Relaxed structures: WCl3Br

The amount of I in WCl3Br was varied, by putting it in place of one Cl atom (2-fold site) in cells of 60, 40 and 10 atoms. In each cell the atoms and the lattice relaxed.

WCl3Br (C2/m), relaxed in r2SCAN+D3(BJ) (our DFT code):
{"group": "C2/m", "cell": {"a": 12.143, "b": 6.605, "c": 8.04, "beta": 130.45}, "sites": [["Br", "4i", 0.19, 0.5, 0.1777], ["Cl", "4i", 0.2129, 0, 0.1992], ["Cl", "8j", 0.0098, 0.2351, 0.2929], ["W", "4g", 0, 0.1982, 0]]}

WCl3Br (C2/m), relaxed in LDA (GPAW):
{"group": "C2/m", "cell": {"a": 11.543, "b": 6.502, "c": 7.823, "beta": 130.87}, "sites": [["Br", "4i", 0.1985, 0.5, 0.1783], ["Cl", "4i", 0.2212, 0, 0.1987], ["Cl", "8j", 0.0159, 0.2348, 0.304], ["W", "4g", 0, 0.2014, 0]]}

I substituting for Cl (2-fold site) in WCl3Br (C2/m), 2.78% I, relaxed in r2SCAN+D3(BJ) (our DFT code):
60
Lattice="0.808 9.944 6.1268 0.808 -9.944 6.1268 12.2601 0 0.2217" pbc="T T T"
Br 7.51 0 1.22
I 1.734 0 1.511
Cl 4.739 -1.774 1.909
Cl 10.727 -1.575 1.91
Cl 10.727 1.575 1.91
Cl 4.739 1.774 1.909
Cl 2.284 -4.856 4.396
Cl 2.284 4.856 4.396
Cl 8.389 -5.067 4.477
Cl 2.351 -1.767 4.452
Cl 8.392 -1.554 4.489
Cl 8.392 1.554 4.489
Cl 2.351 1.767 4.452
Cl 8.389 5.067 4.477
Cl 5.427 -6.636 4.996
Cl 11.57 -3.284 5.02
Cl 5.424 0 4.987
Cl 11.57 3.284 5.02
Cl 5.427 6.636 4.996
Br 5.59 -3.317 5.125
Br 5.59 3.317 5.125
Br 11.717 -6.602 5.168
Br 11.754 0 5.154
Br 11.717 6.602 5.168
W 6.96 -7.938 6.239
W 6.948 -5.315 6.24
W 6.936 -1.312 6.243
W 6.936 1.312 6.243
W 6.948 5.315 6.24
W 6.96 7.938 6.239
W 13.066 -8.616 6.344
W 13.037 -4.607 6.328
W 13.046 -1.992 6.34
W 13.046 1.992 6.34
W 13.037 4.607 6.328
W 13.066 8.616 6.344
Br 2.097 -6.572 7.259
Br 2.107 0 7.295
Br 2.097 6.572 7.259
Cl 2.253 -3.308 7.426
Br 8.289 -3.311 7.36
Cl 2.253 3.308 7.426
Br 8.289 3.311 7.36
Cl 8.477 -6.619 7.483
Cl 8.449 0 7.503
Cl 8.477 6.619 7.483
Cl 5.491 -5.072 7.994
Cl 11.534 -4.851 8.042
Cl 5.479 -1.556 7.995
Cl 5.479 1.556 7.995
Cl 11.534 4.851 8.042
Cl 5.491 5.072 7.994
Cl 11.548 -1.744 8.054
Cl 11.548 1.744 8.054
Cl 3.079 -1.576 10.501
Cl 3.079 1.576 10.501
Cl 9.214 -1.764 10.607
Cl 9.214 1.764 10.607
Cl 12.397 0 11.183
Br 6.407 0 11.268

I substituting for Cl (2-fold site) in WCl3Br (C2/m), 2.78% I, relaxed in rVV10 (our DFT code):
60
Lattice="0.761 10.0787 6.0869 0.761 -10.0787 6.0869 12.166 0 0.1385" pbc="T T T"
Br 7.482 0 1.202
I 1.753 0 1.519
Cl 10.614 -1.601 1.849
Cl 10.614 1.601 1.849
Cl 4.674 -1.802 1.895
Cl 4.674 1.802 1.895
Cl 2.253 -4.928 4.329
Cl 2.253 4.928 4.329
Cl 8.314 -5.131 4.373
Cl 2.329 -1.796 4.39
Cl 8.322 -1.579 4.389
Cl 8.322 1.579 4.389
Cl 2.329 1.796 4.39
Cl 8.314 5.131 4.373
Cl 5.31 -6.725 4.896
Cl 11.405 -3.328 4.882
Cl 5.313 0 4.89
Cl 11.405 3.328 4.882
Cl 5.31 6.725 4.896
Br 11.544 -6.688 5.024
Br 5.473 -3.361 5.024
Br 11.593 0 5.009
Br 5.473 3.361 5.024
Br 11.544 6.688 5.024
W 12.92 -8.723 6.216
W 6.864 -8.052 6.157
W 6.852 -5.378 6.159
W 12.895 -4.677 6.205
W 12.907 -2.013 6.218
W 6.844 -1.338 6.165
W 6.844 1.338 6.165
W 12.907 2.013 6.218
W 12.895 4.677 6.205
W 6.852 5.378 6.159
W 6.864 8.052 6.157
W 12.92 8.723 6.216
Br 2.078 -6.664 7.236
Br 2.078 6.664 7.236
Br 8.219 -3.357 7.302
Br 2.094 0 7.27
Br 8.219 3.357 7.302
Cl 8.402 -6.709 7.419
Cl 2.231 -3.355 7.402
Cl 8.377 0 7.444
Cl 2.231 3.355 7.402
Cl 8.402 6.709 7.419
Cl 5.374 -5.134 7.934
Cl 11.381 -4.921 7.948
Cl 5.365 -1.581 7.939
Cl 5.365 1.581 7.939
Cl 11.381 4.921 7.948
Cl 5.374 5.134 7.934
Cl 11.396 -1.762 7.959
Cl 11.396 1.762 7.959
Cl 2.995 -1.602 10.39
Cl 2.995 1.602 10.39
Cl 9.092 -1.783 10.464
Cl 9.092 1.783 10.464
Cl 12.183 0 11.001
Br 6.236 0 11.128

I substituting for Cl (2-fold site) in WCl3Br (C2/m), 2.78% I, relaxed in HSE06+D3(BJ) (our DFT code):
60
Lattice="0.7822 9.8546 6.0468 0.7822 -9.8546 6.0468 12.102 0 0.188" pbc="T T T"
Br 7.411 0 1.197
I 1.723 0 1.498
Cl 4.662 -1.762 1.882
Cl 10.579 -1.559 1.871
Cl 10.579 1.559 1.871
Cl 4.662 1.762 1.882
Cl 2.252 -4.815 4.326
Cl 2.252 4.815 4.326
Cl 8.279 -5.022 4.394
Cl 2.322 -1.755 4.382
Cl 8.285 -1.54 4.407
Cl 8.285 1.54 4.407
Cl 2.322 1.755 4.382
Cl 8.279 5.022 4.394
Cl 5.328 -6.576 4.902
Cl 11.396 -3.256 4.912
Cl 5.329 0 4.89
Cl 11.396 3.256 4.912
Cl 5.328 6.576 4.902
Br 5.5 -3.287 5.034
Br 11.587 0 5.048
Br 5.5 3.287 5.034
Br 11.546 -6.544 5.066
Br 11.546 6.544 5.066
W 6.852 -7.865 6.142
W 6.841 -5.27 6.143
W 6.831 -1.298 6.146
W 6.831 1.298 6.146
W 6.841 5.27 6.143
W 6.852 7.865 6.142
W 12.878 -8.542 6.227
W 12.855 -4.565 6.215
W 12.865 -1.977 6.227
W 12.865 1.977 6.227
W 12.855 4.565 6.215
W 12.878 8.542 6.227
Br 2.062 -6.518 7.169
Br 2.073 0 7.202
Br 2.062 6.518 7.169
Cl 2.224 -3.28 7.34
Br 8.168 -3.283 7.257
Cl 2.224 3.28 7.34
Br 8.168 3.283 7.257
Cl 8.36 -6.561 7.385
Cl 8.333 0 7.405
Cl 8.36 6.561 7.385
Cl 5.387 -5.025 7.883
Cl 11.363 -4.809 7.921
Cl 11.376 -1.728 7.931
Cl 5.376 -1.542 7.884
Cl 5.376 1.542 7.884
Cl 11.376 1.728 7.931
Cl 11.363 4.809 7.921
Cl 5.387 5.025 7.883
Cl 3.021 -1.56 10.35
Cl 3.021 1.56 10.35
Cl 9.076 -1.747 10.444
Cl 9.076 1.747 10.444
Cl 12.188 0 10.992
Br 6.284 0 11.1

I substituting for Cl (2-fold site) in WCl3Br (C2/m), 4.17% I, relaxed in r2SCAN+D3(BJ) (our DFT code):
40
Lattice="-5.3434 -6.6408 5.9948 5.3434 -6.6408 -5.9948 6.9954 -6.6408 6.2428" pbc="T T T"
Cl 4.707 -9.961 -1.176
Br 4.889 -6.641 -1.055
W 6.181 -11.273 0.131
W 6.179 -8.65 0.134
Br 1.279 -9.907 1.137
Br 1.279 -3.375 1.137
Br 7.492 -13.282 1.291
Cl 1.433 -6.641 1.274
Cl 7.65 -9.961 1.439
I 1.718 -13.282 1.529
Cl 4.659 -8.395 1.826
Cl 4.659 -4.886 1.826
Cl 4.697 -15.068 1.868
Cl 10.788 -14.856 1.924
Cl 10.788 -11.707 1.924
Cl 4.697 -11.495 1.868
Cl 2.34 -8.396 4.418
Cl 2.34 -4.886 4.418
Cl 2.386 -15.068 4.451
Cl 8.484 -14.833 4.515
Cl 8.484 -11.73 4.515
Cl 2.386 -11.495 4.451
Cl -0.636 -9.961 4.819
Cl 5.479 -13.282 4.896
Cl 5.528 -6.641 4.94
Br 5.652 -16.591 5.05
Br 5.652 -9.972 5.05
Br -0.494 -6.641 4.984
W 0.835 -11.273 6.129
W 0.838 -8.649 6.126
W 6.993 -18.594 6.241
W 6.953 -14.589 6.206
W 6.953 -11.974 6.206
W 6.993 -7.969 6.241
Br 2.141 -13.282 7.295
Cl 2.306 -9.961 7.434
Cl 5.454 -14.833 7.925
Cl 5.454 -11.73 7.925
Cl 3.133 -14.856 10.502
Cl 3.133 -11.707 10.502

I substituting for Cl (2-fold site) in WCl3Br (C2/m), 4.17% I, relaxed in rVV10 (our DFT code):
40
Lattice="-5.3407 -6.7356 5.9907 5.3407 -6.7356 -5.9907 6.8862 -6.7356 6.1443" pbc="T T T"
Cl 4.628 -10.103 -1.245
Br 4.812 -6.736 -1.137
W 6.119 -11.445 0.08
W 6.118 -8.762 0.081
Br 1.306 -10.053 1.162
Br 1.306 -3.419 1.162
Br 7.45 -13.471 1.265
Cl 1.461 -6.736 1.3
Cl 7.606 -10.103 1.404
I 1.734 -13.471 1.544
Cl 4.619 -15.29 1.849
Cl 10.653 -15.071 1.847
Cl 10.653 -11.871 1.847
Cl 4.619 -11.652 1.849
Cl 4.576 -8.506 1.798
Cl 4.576 -4.965 1.798
Cl 2.304 -8.506 4.34
Cl 2.304 -4.965 4.34
Cl 2.36 -15.291 4.377
Cl 8.407 -15.047 4.404
Cl 8.407 -11.895 4.404
Cl 2.36 -11.652 4.377
Cl -0.712 -10.103 4.746
Cl 5.359 -13.471 4.786
Cl 5.4 -6.736 4.822
Br 5.525 -16.822 4.933
Br 5.525 -10.12 4.933
Br -0.583 -6.736 4.915
W 6.883 -18.847 6.142
W 6.851 -14.806 6.113
W 6.851 -12.137 6.113
W 0.777 -11.444 6.072
W 0.778 -8.762 6.071
W 6.883 -8.096 6.142
Br 2.109 -13.471 7.256
Cl 2.265 -10.103 7.395
Cl 5.335 -15.047 7.858
Cl 5.335 -11.895 7.858
Cl 3.044 -15.071 10.375
Cl 3.044 -11.871 10.375

I substituting for Cl (2-fold site) in WCl3Br (C2/m), 16.7% I, relaxed in r2SCAN+D3(BJ) (our DFT code):
10
Lattice="0 -6.7428 0 -6.2783 3.3714 -0.2132 -0.9283 3.3714 -6.2133" pbc="T T T"
Br -5.956 3.371 -5.312
I -5.502 0 -4.907
Cl -2.472 -1.804 -4.526
Cl -2.472 1.804 -4.526
Cl -4.779 -1.804 -1.939
Cl -4.779 1.804 -1.939
Cl -1.485 0 -1.324
Br -1.343 -3.371 -1.197
W -0.02 -5.413 -0.017
W -0.02 -1.329 -0.017

I substituting for Cl (2-fold site) in WCl3Br (C2/m), 16.7% I, relaxed in rVV10 (our DFT code):
10
Lattice="0 -6.8409 0 -6.2163 3.4205 -0.1626 -0.8709 3.4205 -6.1569" pbc="T T T"
Br -5.815 3.42 -5.185
I -5.368 0 -4.786
Cl -2.43 -1.832 -4.441
Cl -2.43 1.832 -4.441
Cl -4.689 -1.832 -1.907
Cl -4.689 1.832 -1.907
Cl -1.509 0 -1.346
Br -1.372 -3.42 -1.223
W -0.024 -5.483 -0.022
W -0.024 -1.358 -0.022

I substituting for Cl (2-fold site) in WCl3Br (C2/m), 16.7% I, relaxed in LDA (GPAW):
10
Lattice="0 -6.6433 0 -6.0077 3.3217 -0.1415 -0.8262 3.3217 -5.9508" pbc="T T T"
Br -5.603 3.322 -4.994
I -5.159 0 -4.597
Cl -2.352 -1.786 -4.271
Cl -2.352 1.786 -4.271
Cl -4.511 -1.786 -1.847
Cl -4.511 1.786 -1.847
Cl -1.464 0 -1.307
Br -1.33 -3.322 -1.186
W -0.027 -5.31 -0.024
W -0.027 -1.333 -0.024

I substituting for Cl (2-fold site) in WCl3Br (C2/m), 16.7% I, relaxed in HSE06+D3(BJ) (our DFT code):
10
Lattice="0 -6.6742 0 -6.1723 3.3371 -0.1859 -0.8891 3.3371 -6.1105" pbc="T T T"
Br -5.824 3.337 -5.193
I -5.372 0 -4.79
Cl -2.418 -1.789 -4.427
Cl -2.418 1.789 -4.427
Cl -4.673 -1.789 -1.897
Cl -4.673 1.789 -1.897
Cl -1.485 0 -1.325
Br -1.331 -3.337 -1.187
W -0.025 -5.359 -0.022
W -0.025 -1.315 -0.022
